Relaxed structures: Pnma Pt3Ge2(101) on Pnnm FeAs2(010)

1 cell of Pt3Ge2(101) on 7 of FeAs2(010), with [010] along [10-2]; the film is strained by +3.5% and −4.8% in the plane and +1.1% along its normal. The learned potential PET-MAD placed the film on the substrate, for up to three pairs of terminations. DFT then relaxed up to 6 Å on each side of the interface, with the rest of the substrate held and the rest of the film rigid, and the same atoms of each slab alone.

The interface (112 As, 56 Fe, 32 Ge and 48 Pt atoms), relaxed in r2SCAN+rVV10:
248
Lattice="-5.7271 5.2411 0 -8.5907 -10.4822 0 0 0 50.4" pbc="T T F"
As -11.451 -6.191 7.564
As -8.588 -6.191 7.564
As -5.724 -6.191 7.564
As -5.724 -0.95 7.564
As -8.588 -0.95 7.564
As -2.861 -0.95 7.564
As -5.724 4.291 7.564
Fe -10.023 -7.794 8.522
Fe -7.16 -7.794 8.522
Fe -10.023 -2.553 8.522
Fe -7.16 -2.553 8.522
Fe -4.296 -2.553 8.522
Fe -7.16 2.688 8.522
Fe -4.296 2.688 8.522
As -8.586 -9.521 9.207
As -11.449 -4.279 9.207
As -8.586 -4.28 9.207
As -5.722 -4.279 9.207
As -8.586 0.962 9.207
As -5.722 0.962 9.207
As -2.859 0.962 9.207
As -10.021 -6.92 10.594
As -7.157 -6.92 10.594
As -10.021 -1.678 10.594
As -7.157 -1.678 10.594
As -4.294 -1.678 10.594
As -1.43 -1.678 10.594
As -4.294 3.563 10.594
Fe -8.588 -10.477 11.383
Fe -11.451 -5.236 11.383
Fe -8.588 -5.236 11.383
Fe -5.724 -5.236 11.383
Fe -8.588 0.005 11.383
Fe -5.724 0.005 11.383
Fe -2.861 0.005 11.383
As -10.021 -8.815 12.199
As -12.884 -3.574 12.199
As -10.021 -3.574 12.199
As -7.157 -3.574 12.199
As -4.293 -3.574 12.199
As -7.157 1.667 12.199
As -4.293 1.667 12.199
As -11.454 -6.177 13.52
As -8.591 -6.177 13.52
As -5.727 -6.177 13.52
As -8.591 -0.936 13.52
As -5.727 -0.936 13.52
As -2.864 -0.935 13.52
As -5.727 4.306 13.52
Fe -10.023 -7.862 14.338
Fe -7.159 -7.862 14.338
Fe -10.023 -2.621 14.338
Fe -7.159 -2.621 14.338
Fe -4.295 -2.621 14.338
Fe -7.159 2.621 14.338
Fe -4.295 2.621 14.338
As -8.591 -9.547 15.155
As -11.454 -4.306 15.155
As -8.591 -4.306 15.155
As -5.727 -4.306 15.155
As -8.591 0.936 15.155
As -5.727 0.935 15.155
As -2.864 0.935 15.155
As -10.023 -6.926 16.496
As -7.159 -6.926 16.496
As -10.023 -1.685 16.496
As -7.159 -1.685 16.496
As -4.295 -1.685 16.496
As -1.432 -1.685 16.496
As -4.295 3.556 16.496
Fe -11.454 -5.241 17.314
Fe -8.591 -5.241 17.314
Fe -5.727 -5.241 17.314
Fe -8.591 0 17.314
Fe -5.727 0 17.314
Fe -2.864 0 17.314
Fe 0 0 17.314
As -10.023 -8.797 18.132
As -12.886 -3.556 18.132
As -10.023 -3.556 18.132
As -7.159 -3.556 18.132
As -4.295 -3.556 18.132
As -7.159 1.685 18.132
As -4.295 1.685 18.132
As -11.454 -6.177 19.472
As -8.591 -6.177 19.472
As -5.727 -6.177 19.472
As -8.591 -0.936 19.472
As -5.727 -0.936 19.472
As -2.864 -0.935 19.472
As -5.727 4.306 19.472
Fe -10.023 -7.862 20.29
Fe -7.159 -7.862 20.29
Fe -10.023 -2.621 20.29
Fe -7.159 -2.621 20.29
Fe -4.295 -2.621 20.29
Fe -7.159 2.621 20.29
Fe -4.295 2.621 20.29
As -8.591 -9.547 21.108
As -11.454 -4.306 21.108
As -8.591 -4.306 21.108
As -5.727 -4.306 21.108
As -8.591 0.936 21.108
As -5.727 0.935 21.108
As -2.864 0.935 21.108
As -10.023 -6.926 22.448
As -7.159 -6.926 22.448
As -10.023 -1.685 22.448
As -7.159 -1.685 22.448
As -4.295 -1.685 22.448
As -1.432 -1.685 22.448
As -4.295 3.556 22.448
Fe -11.454 -5.241 23.266
Fe -8.591 -5.241 23.266
Fe -5.727 -5.241 23.266
Fe -8.591 0 23.266
Fe -5.727 0 23.266
Fe -2.864 0 23.266
Fe 0 0 23.266
As -10.023 -8.797 24.084
As -12.886 -3.556 24.084
As -10.023 -3.556 24.084
As -7.159 -3.556 24.084
As -4.295 -3.556 24.084
As -7.159 1.685 24.084
As -4.295 1.685 24.084
As -11.457 -6.171 25.432
As -8.599 -6.195 25.408
As -5.729 -6.218 25.389
As -8.579 -0.966 25.397
As -5.726 -0.947 25.419
As -2.863 -0.938 25.418
As -5.728 4.305 25.426
Fe -7.167 -7.876 26.234
Fe -10.009 -2.633 26.226
Fe -7.144 -2.642 26.234
Fe -10.034 -7.853 26.257
Fe -4.298 -2.628 26.256
Fe -7.163 2.632 26.255
Fe -4.3 2.641 26.253
As -5.733 -4.361 27
As -8.594 -4.33 27.027
As -8.562 0.917 27.007
As -5.72 0.952 27.046
As -2.872 0.954 27.048
As -8.605 -9.535 27.061
As -11.452 -4.299 27.073
As -7.188 -6.941 28.344
As -9.976 -1.705 28.343
As -10.063 -6.895 28.428
As -7.125 -1.688 28.363
As -4.307 -1.554 28.351
As -1.443 -1.589 28.384
As -4.31 3.626 28.436
Fe -5.715 -5.35 29.133
Fe -8.641 -10.403 29.196
Fe -8.579 -5.264 29.194
Fe -8.508 -0.009 29.157
Fe -2.912 0.042 29.179
Fe -5.725 0.056 29.188
Fe -11.45 -5.174 29.271
As -4.299 -3.651 29.68
As -7.081 -3.664 29.884
As -7.135 1.731 29.9
As -9.942 -3.549 29.982
As -4.328 1.714 30.02
As -10.107 -8.788 30.056
As -12.91 -3.553 30.066
Ge -5.894 -6.732 31.314
Ge -7.786 -0.891 31.256
Ge -8.667 -5.965 31.418
Ge -11.578 -5.735 31.66
Pt -4.199 -4.888 31.747
Pt -2.769 -0.711 31.714
Pt -6.597 -2.933 32.115
Pt -5.559 -0.272 32.097
Pt -9.47 -2.554 32.236
Pt -13.669 -4.515 32.343
Pt -7.506 1.848 32.261
Pt -10.046 -7.874 32.352
Ge -4.197 -2.474 32.609
Ge -3.738 1.404 32.554
Ge -6.331 3.948 32.689
Pt -6.956 -5.508 33.214
Pt -9.893 -5.087 33.428
Pt -11.746 -2.896 33.658
Pt -4.038 3.634 33.688
Ge -8.363 -7.475 34.1
Ge -10.263 -0.86 34.089
Ge -7.935 -3.309 34.161
Ge -6.784 0.422 34.223
Pt -1.817 0.355 34.333
Pt -3.344 -3.828 34.637
Pt -5.551 -1.813 34.62
Pt -4.504 0.935 35.008
Pt -6.672 2.935 35.028
Ge -13.967 -5.489 35.605
Ge -10.691 -4.13 35.613
Ge -3.271 -1.34 35.575
Pt -8.107 -1.145 35.603
Ge -11.391 -7.879 35.683
Pt -5.834 -4.393 35.663
Pt -9.41 -6.377 36.081
Pt -7.238 -8.443 36.186
Pt -8.4 -3.755 36.581
Pt -10.585 -1.719 36.551
Ge -7.125 -5.989 37.08
Pt -11.896 -5.701 37.113
Ge -6.35 -2.297 37.142
Ge -9.511 0.609 37.145
Ge -5.853 1.74 37.12
Pt -9.657 -9.011 37.177
Pt -2.41 -2.556 37.677
Pt -4.594 -0.555 37.65
Pt -3.631 2.142 38.113
Pt -5.77 4.153 38.084
Pt -7.207 0.034 38.275
Ge -10.221 -6.864 38.649
Ge -13.264 -4.075 38.639
Ge -9.64 -2.893 38.614
Ge -2.345 -0.135 38.614
Pt -4.793 -3.083 38.975
Pt -6.218 -7.2 39.133
Pt -8.373 -5.172 39.114
Pt -7.418 -2.441 39.587
Pt -9.555 -0.476 39.552
Pt -10.981 -4.577 39.837
Ge -6.153 -4.803 40.15
Ge -5.547 -0.765 40.172
Ge -8.242 1.725 40.159
Ge -4.824 3.034 40.285
Pt -8.584 -7.684 40.476
Pt -1.404 -1.277 40.681
Pt -3.562 0.695 40.679
Pt -13.373 -5.011 41.042
Pt -11.143 -7.109 41.072
Pt -6.168 1.314 41.425
Ge -9.218 -5.539 41.604
Ge -12.203 -2.773 41.623
Pt -3.815 -1.883 41.635
Ge -1.356 1.074 41.673
Ge -8.66 -1.585 41.754
Pt -5.301 -5.925 42.243
Pt -7.357 -3.996 42.189
Pt -10.053 -3.399 42.379
Pt -6.385 -1.257 42.444
Pt -8.609 0.782 42.424
Ge -5.105 -3.466 42.917

The strained slab of Pnma Pt3Ge2(101) alone (32 Ge and 48 Pt atoms), relaxed in r2SCAN+rVV10:
80
Lattice="-5.7271 5.2411 0 -8.5907 -10.4822 0 0 0 25.6" pbc="T T F"
Ge -8.487 -4.627 6.905
Ge -11.505 -1.899 6.909
Ge -7.796 -0.732 7.088
Pt -4.369 -5.103 7.549
Pt -6.643 -2.979 7.533
Pt -2.822 -0.845 7.851
Pt -7.682 1.641 7.89
Pt -5.564 -0.305 7.963
Pt -9.267 -2.473 8.079
Ge -4.323 -2.674 8.249
Ge -6.328 3.637 8.164
Ge -3.786 1.328 8.317
Ge -11.707 -5.395 8.402
Pt -6.821 -5.555 8.633
Pt -8.271 -9.785 8.99
Pt -10.491 -7.664 8.973
Pt -9.454 -5.031 9.311
Pt -11.665 -2.982 9.283
Ge -8.222 -7.327 9.745
Pt -4.449 3.379 9.686
Ge -7.619 -3.356 9.884
Ge -10.345 -0.866 9.897
Ge -6.874 0.478 9.941
Pt -2.008 0.363 10.299
Pt -3.454 -3.827 10.483
Pt -5.583 -1.873 10.473
Pt -4.662 0.835 10.889
Pt -6.828 2.87 10.892
Pt -8.174 -1.192 11.22
Ge -10.679 -4.167 11.405
Ge -3.351 -1.387 11.397
Ge -2.818 2.534 11.446
Ge -5.502 4.996 11.413
Pt -5.889 -4.449 11.462
Pt -7.246 -8.46 11.901
Pt -9.399 -6.444 11.898
Pt -8.423 -3.754 12.359
Pt -10.593 -1.732 12.361
Ge -7.15 -6.028 12.88
Pt -11.921 -5.74 12.913
Ge -6.375 -2.336 12.942
Ge -9.536 0.57 12.945
Ge -5.878 1.701 12.919
Pt -9.682 -9.05 12.976
Pt -2.435 -2.595 13.477
Pt -4.619 -0.594 13.45
Pt -3.656 2.103 13.913
Pt -5.795 4.114 13.884
Pt -7.232 -0.005 14.075
Ge -10.246 -6.903 14.449
Ge -13.289 -4.113 14.439
Ge -9.665 -2.932 14.414
Ge -2.37 -0.173 14.414
Pt -4.817 -3.122 14.775
Pt -6.243 -7.239 14.933
Pt -8.397 -5.211 14.914
Pt -7.443 -2.48 15.387
Pt -9.58 -0.515 15.352
Pt -11.006 -4.616 15.637
Ge -6.178 -4.842 15.949
Ge -5.572 -0.804 15.971
Ge -8.267 1.686 15.959
Ge -4.849 2.995 16.085
Pt -8.609 -7.723 16.276
Pt -1.429 -1.316 16.48
Pt -3.587 0.656 16.479
Pt -13.398 -5.05 16.842
Pt -11.168 -7.148 16.871
Pt -6.193 1.275 17.224
Ge -9.242 -5.577 17.403
Ge -12.228 -2.812 17.423
Pt -3.84 -1.921 17.435
Ge -1.381 1.035 17.473
Ge -8.685 -1.624 17.554
Pt -5.326 -5.964 18.042
Pt -7.381 -4.035 17.989
Pt -10.078 -3.438 18.179
Pt -6.41 -1.296 18.244
Pt -8.634 0.743 18.224
Ge -5.13 -3.505 18.717

The strained slab of Pnma Pt3Ge2(101) alone (32 Ge and 48 Pt atoms), relaxed in r2SCAN+rVV10:
80
Lattice="-5.7271 5.2411 0 -8.5907 -10.4822 0 0 0 25.6" pbc="T T F"
Ge -5.607 -4.576 6.896
Ge -8.619 -1.867 6.896
Ge -4.923 -0.7 7.077
Pt -3.77 -2.93 7.531
Pt -7.217 0.168 7.55
Pt -5.755 4.387 7.625
Pt -4.816 1.668 7.857
Pt -2.706 -0.267 7.983
Pt -6.393 -2.436 8.098
Ge -9.514 -9.118 8.293
Ge -7.182 2.581 8.277
Ge -12.164 -6.791 8.394
Ge -8.851 -5.396 8.492
Pt -9.666 -0.28 8.599
Pt -11.129 -4.523 8.948
Pt -7.649 -7.642 8.974
Pt -6.565 -5.022 9.294
Pt -8.809 -2.953 9.278
Ge -11.082 -2.062 9.694
Pt -10.145 -7.036 9.843
Ge -4.753 -3.338 9.885
Ge -7.49 -0.844 9.911
Ge -4.038 0.52 9.941
Pt -13.519 -4.941 10.111
Pt -2.74 -1.855 10.472
Pt -6.324 1.436 10.487
Pt -1.807 0.843 10.846
Pt -3.981 2.93 10.916
Pt -5.318 -1.166 11.231
Ge -11.432 -5.303 11.43
Ge -7.824 -4.144 11.355
Ge -6.243 3.867 11.381
Ge -8.407 -8.156 11.477
Pt -8.761 0.811 11.482
Pt -6.539 -6.463 11.873
Pt -10.124 -3.192 11.919
Pt -5.586 -3.739 12.356
Pt -7.73 -1.714 12.374
Pt -9.188 -5.882 12.505
Ge -3.503 -2.306 12.946
Ge -10.029 -0.765 12.896
Ge -6.657 0.596 12.945
Ge -2.974 1.754 12.906
Pt -12.433 -3.64 13.347
Pt -1.722 -0.561 13.428
Pt -5.295 2.676 13.458
Pt -11.515 -6.339 13.886
Pt -9.368 -8.319 13.965
Pt -4.332 0.052 14.074
Ge -7.536 -6.637 14.409
Ge -10.187 -4.25 14.399
Ge -6.771 -2.885 14.426
Ge -13.82 -5.39 14.452
Pt -7.667 2.152 14.776
Pt -5.512 -5.162 14.945
Pt -9.092 -1.984 14.916
Pt -4.548 -2.425 15.393
Pt -6.69 -0.472 15.354
Pt -8.08 -4.531 15.765
Ge -5.368 1.763 15.939
Ge -2.67 -0.74 15.953
Ge -9.01 0.422 15.955
Ge -10.549 -7.422 16.136
Pt -11.459 -2.441 16.185
Pt -9.285 -9.773 16.516
Pt -12.854 -6.483 16.513
Pt -8.262 -7.107 16.9
Pt -10.508 -4.979 16.871
Pt -3.312 1.325 17.224
Ge -6.335 -5.563 17.45
Ge -9.365 -2.734 17.413
Pt -6.684 3.365 17.425
Ge -12.789 -4.117 17.472
Ge -5.808 -1.579 17.555
Pt -4.504 -3.987 17.986
Pt -8.177 -0.673 18.07
Pt -7.195 -3.377 18.223
Pt -3.526 -1.253 18.223
Pt -5.759 0.793 18.197
Ge -7.976 1.789 18.713

The interface (112 As, 56 Fe, 32 Ge and 48 Pt atoms), relaxed in r2SCAN+rVV10:
248
Lattice="-5.7271 5.2411 0 -8.5907 -10.4822 0 0 0 50.4" pbc="T T F"
As -11.451 -6.191 7.538
As -8.588 -6.191 7.538
As -5.724 -6.191 7.538
As -5.724 -0.95 7.538
As -8.588 -0.95 7.538
As -2.861 -0.95 7.538
As -5.724 4.291 7.538
Fe -10.023 -7.794 8.496
Fe -7.16 -7.794 8.496
Fe -10.023 -2.553 8.496
Fe -7.16 -2.553 8.496
Fe -4.296 -2.553 8.496
Fe -7.16 2.688 8.496
Fe -4.296 2.688 8.496
As -8.586 -9.521 9.18
As -11.449 -4.279 9.18
As -8.586 -4.28 9.18
As -5.722 -4.279 9.18
As -8.586 0.962 9.18
As -5.722 0.962 9.18
As -2.859 0.962 9.18
As -10.021 -6.92 10.568
As -7.157 -6.92 10.568
As -10.021 -1.678 10.568
As -7.157 -1.678 10.568
As -4.294 -1.678 10.568
As -1.43 -1.678 10.568
As -4.294 3.563 10.568
Fe -8.588 -10.477 11.356
Fe -11.451 -5.236 11.356
Fe -8.588 -5.236 11.356
Fe -5.724 -5.236 11.356
Fe -8.588 0.005 11.356
Fe -5.724 0.005 11.356
Fe -2.861 0.005 11.356
As -10.021 -8.815 12.173
As -12.884 -3.574 12.173
As -10.021 -3.574 12.173
As -7.157 -3.574 12.173
As -4.293 -3.574 12.173
As -7.157 1.667 12.173
As -4.293 1.667 12.173
As -11.454 -6.177 13.493
As -8.591 -6.177 13.493
As -5.727 -6.177 13.493
As -8.591 -0.936 13.493
As -5.727 -0.936 13.493
As -2.864 -0.935 13.493
As -5.727 4.306 13.493
Fe -10.023 -7.862 14.311
Fe -7.159 -7.862 14.311
Fe -10.023 -2.621 14.311
Fe -7.159 -2.621 14.311
Fe -4.295 -2.621 14.311
Fe -7.159 2.621 14.311
Fe -4.295 2.621 14.311
As -8.591 -9.547 15.129
As -11.454 -4.306 15.129
As -8.591 -4.306 15.129
As -5.727 -4.306 15.129
As -8.591 0.936 15.129
As -5.727 0.935 15.129
As -2.864 0.935 15.129
As -10.023 -6.926 16.469
As -7.159 -6.926 16.469
As -10.023 -1.685 16.469
As -7.159 -1.685 16.469
As -4.295 -1.685 16.469
As -1.432 -1.685 16.469
As -4.295 3.556 16.469
Fe -11.454 -5.241 17.287
Fe -8.591 -5.241 17.287
Fe -5.727 -5.241 17.287
Fe -8.591 0 17.287
Fe -5.727 0 17.287
Fe -2.864 0 17.287
Fe 0 0 17.287
As -10.023 -8.797 18.105
As -12.886 -3.556 18.105
As -10.023 -3.556 18.105
As -7.159 -3.556 18.105
As -4.295 -3.556 18.105
As -7.159 1.685 18.105
As -4.295 1.685 18.105
As -11.454 -6.177 19.445
As -8.591 -6.177 19.445
As -5.727 -6.177 19.445
As -8.591 -0.936 19.445
As -5.727 -0.936 19.445
As -2.864 -0.935 19.445
As -5.727 4.306 19.445
Fe -10.023 -7.862 20.263
Fe -7.159 -7.862 20.263
Fe -10.023 -2.621 20.263
Fe -7.159 -2.621 20.263
Fe -4.295 -2.621 20.263
Fe -7.159 2.621 20.263
Fe -4.295 2.621 20.263
As -8.591 -9.547 21.081
As -11.454 -4.306 21.081
As -8.591 -4.306 21.081
As -5.727 -4.306 21.081
As -8.591 0.936 21.081
As -5.727 0.935 21.081
As -2.864 0.935 21.081
As -10.023 -6.926 22.421
As -7.159 -6.926 22.421
As -10.023 -1.685 22.421
As -7.159 -1.685 22.421
As -4.295 -1.685 22.421
As -1.432 -1.685 22.421
As -4.295 3.556 22.421
Fe -11.454 -5.241 23.239
Fe -8.591 -5.241 23.239
Fe -5.727 -5.241 23.239
Fe -8.591 0 23.239
Fe -5.727 0 23.239
Fe -2.864 0 23.239
Fe 0 0 23.239
As -10.023 -8.797 24.057
As -12.886 -3.556 24.057
As -10.023 -3.556 24.057
As -7.159 -3.556 24.057
As -4.295 -3.556 24.057
As -7.159 1.685 24.057
As -4.295 1.685 24.057
As -11.453 -6.227 25.37
As -8.596 -6.203 25.375
As -5.728 -6.184 25.381
As -8.592 -0.935 25.376
As -5.724 -0.93 25.395
As -2.862 -0.923 25.414
As -5.725 4.273 25.387
Fe -10.011 -7.883 26.226
Fe -7.153 -7.871 26.198
Fe -10.027 -2.622 26.216
Fe -7.164 -2.603 26.208
Fe -4.3 -2.595 26.223
Fe -7.166 2.63 26.23
Fe -4.294 2.597 26.249
As -11.455 -4.35 26.948
As -8.595 -9.572 26.989
As -8.581 -4.311 26.975
As -5.724 -4.283 26.999
As -5.735 0.946 27.042
As -8.601 0.955 26.998
As -2.853 0.942 27.081
As -7.152 -6.89 28.297
As -10.037 -1.556 28.306
As -7.169 -1.565 28.307
As -9.994 -6.981 28.401
As -1.46 -1.651 28.394
As -4.285 -1.598 28.409
As -4.31 3.548 28.404
Fe -11.419 -5.282 29.027
Fe -8.586 -10.477 29.092
Fe -8.563 -5.229 29.113
Fe -5.73 -5.184 29.14
Fe -8.636 0.047 29.107
Fe -5.764 0.064 29.165
Fe -2.816 0.063 29.28
As -10.079 -3.61 29.73
As -12.852 -3.649 29.757
As -7.154 -3.498 29.761
As -4.303 -3.531 29.962
As -7.194 1.699 30.016
As -9.921 -8.802 30.117
As -4.32 1.62 30.152
Ge -7.62 -6.113 31.162
Pt -8.298 -0.849 31.524
Pt -9.859 -5.11 31.616
Ge -2.727 -0.538 31.71
Pt -5.339 -5.587 31.907
Pt -12.043 -2.984 31.869
Pt -7.344 -3.517 32.137
Pt -9.056 -7.837 32.301
Pt -7.168 2.578 32.31
Ge -3.548 -3.926 32.425
Pt -4.981 0.695 32.361
Ge -9.682 -2.608 32.471
Ge -6.063 -1.455 32.483
Pt -12.367 -5.691 32.607
Pt -0.787 -0.008 33.194
Pt -2.84 2.124 33.342
Pt -3.9 -1.751 33.714
Ge -5.157 3.012 33.685
Ge -10.326 -6.164 33.894
Ge -7.435 -9.025 33.968
Ge -6.607 -4.985 34.02
Pt -7.413 0.153 34.055
Pt -11.099 -2.006 34.441
Pt -8.914 -4.019 34.49
Pt -4.348 -4.511 34.837
Pt -6.51 -2.474 34.844
Pt -8.047 -6.719 34.999
Ge -1.854 0.921 35.272
Ge -8.819 -1.521 35.375
Ge -5.408 -0.284 35.455
Ge -8.143 2.199 35.486
Pt -11.28 -4.453 35.783
Pt -6.275 3.866 35.837
Pt -4.173 1.88 35.857
Pt -10.374 -7.139 36.347
Pt -8.224 -9.168 36.379
Pt -3.174 -0.758 36.504
Ge -6.388 -7.368 36.874
Ge -12.651 -6.179 36.911
Ge -8.958 -5.021 36.873
Ge -5.596 -3.659 36.922
Pt -6.429 1.455 37.318
Pt -7.902 -2.712 37.43
Pt -10.056 -0.693 37.435
Pt -5.54 -1.255 37.92
Pt -3.365 -3.251 37.956
Ge -4.187 0.845 38.349
Ge -9.415 -8.31 38.432
Pt -6.854 -5.229 38.369
Ge -1.544 -1.542 38.357
Ge -7.822 -0.299 38.417
Pt -10.351 -3.308 38.552
Pt -11.687 -7.377 38.917
Pt -13.868 -5.308 38.953
Pt -7.189 -7.851 39.373
Pt -9.317 -5.876 39.353
Pt -2.132 0.516 39.753
Ge -11.619 -4.965 39.899
Ge -8.193 -3.548 39.881
Ge -10.851 -1.17 39.903
Pt -5.497 2.624 40.046
Ge -4.566 -2.358 40.066
Pt -9.091 0.537 40.534
Pt -6.867 -1.469 40.575
Pt -2.289 -2.064 40.902
Pt -4.552 0.085 40.883
Pt -5.967 -4.133 41.161
Ge -6.814 0.959 41.231
Ge -3.458 2.322 41.429
Ge -8.476 -7.045 41.533
Ge -6.126 4.705 41.478
Pt -12.903 -4.184 41.892
Pt -9.21 -1.944 41.908
Pt -10.829 -6.116 41.992
Pt -9.88 -8.837 42.206
Pt -6.163 -6.772 42.218
Pt -8.454 -4.634 42.191
Ge -4.428 -5.104 42.928
Ge -10.689 -3.711 42.877
Ge -7.039 -2.667 42.917

The strained slab of Pnma Pt3Ge2(101) alone (32 Ge and 48 Pt atoms), relaxed in r2SCAN+rVV10:
80
Lattice="-5.7271 5.2411 0 -8.5907 -10.4822 0 0 0 25.6" pbc="T T F"
Ge -7.677 -6.229 6.92
Pt -9.928 -5.227 7.38
Pt -12.128 -3.217 7.369
Pt -8.433 -1.056 7.398
Pt -7.481 -3.775 7.568
Pt -5.41 -5.733 7.694
Ge -9.844 -2.863 8.005
Ge -3.616 -4.11 8.118
Pt -8.98 -7.827 8.216
Ge -6.254 -1.748 8.184
Ge -2.891 -0.333 8.22
Pt -12.344 -5.755 8.357
Pt -5.178 0.505 8.718
Pt -7.443 2.641 8.73
Pt -0.655 0.047 9.08
Pt -2.836 2.043 9.092
Ge -5.131 2.976 9.386
Ge -10.293 -6.21 9.639
Ge -13 -3.724 9.639
Pt -4.199 -1.987 9.595
Ge -6.682 -4.885 9.656
Pt -7.583 0.097 9.887
Pt -9.005 -3.995 10.232
Pt -11.146 -2.049 10.201
Pt -4.465 -4.588 10.653
Pt -6.633 -2.504 10.683
Pt -8.007 -6.585 10.868
Ge -8.928 -1.588 11.142
Ge -1.862 0.924 11.127
Ge -5.471 -0.267 11.192
Ge -8.181 2.158 11.224
Pt -11.328 -4.48 11.563
Pt -6.291 3.836 11.626
Pt -4.187 1.871 11.668
Pt -8.24 -9.127 12.132
Pt -10.386 -7.142 12.125
Pt -3.206 -0.788 12.304
Ge -6.417 -7.38 12.657
Ge -12.68 -6.191 12.695
Ge -8.987 -5.033 12.657
Ge -5.625 -3.671 12.706
Pt -6.458 1.443 13.102
Pt -7.931 -2.723 13.214
Pt -10.085 -0.704 13.219
Pt -3.394 -3.263 13.74
Pt -5.569 -1.267 13.704
Ge -1.573 -1.554 14.141
Ge -4.215 0.834 14.133
Ge -9.444 -8.321 14.215
Pt -6.883 -5.24 14.153
Ge -7.851 -0.311 14.201
Pt -10.38 -3.319 14.336
Pt -11.716 -7.389 14.701
Pt -13.897 -5.32 14.737
Pt -9.346 -5.888 15.137
Pt -7.218 -7.862 15.157
Pt -2.161 0.504 15.537
Ge -11.648 -4.976 15.683
Ge -8.222 -3.559 15.665
Ge -10.88 -1.182 15.687
Ge -4.595 -2.369 15.85
Pt -5.526 2.612 15.83
Pt -9.12 0.525 16.318
Pt -6.895 -1.481 16.359
Pt -2.318 -2.076 16.686
Pt -4.581 0.073 16.667
Pt -5.996 -4.145 16.945
Ge -6.843 0.947 17.015
Ge -3.487 2.31 17.213
Ge -8.505 -7.056 17.317
Ge -6.155 4.693 17.262
Pt -12.932 -4.195 17.675
Pt -9.239 -1.956 17.692
Pt -10.858 -6.128 17.776
Pt -9.909 -8.848 17.99
Pt -6.192 -6.783 18.002
Pt -8.483 -4.646 17.975
Ge -4.457 -5.115 18.712
Ge -10.718 -3.722 18.661
Ge -7.068 -2.679 18.701
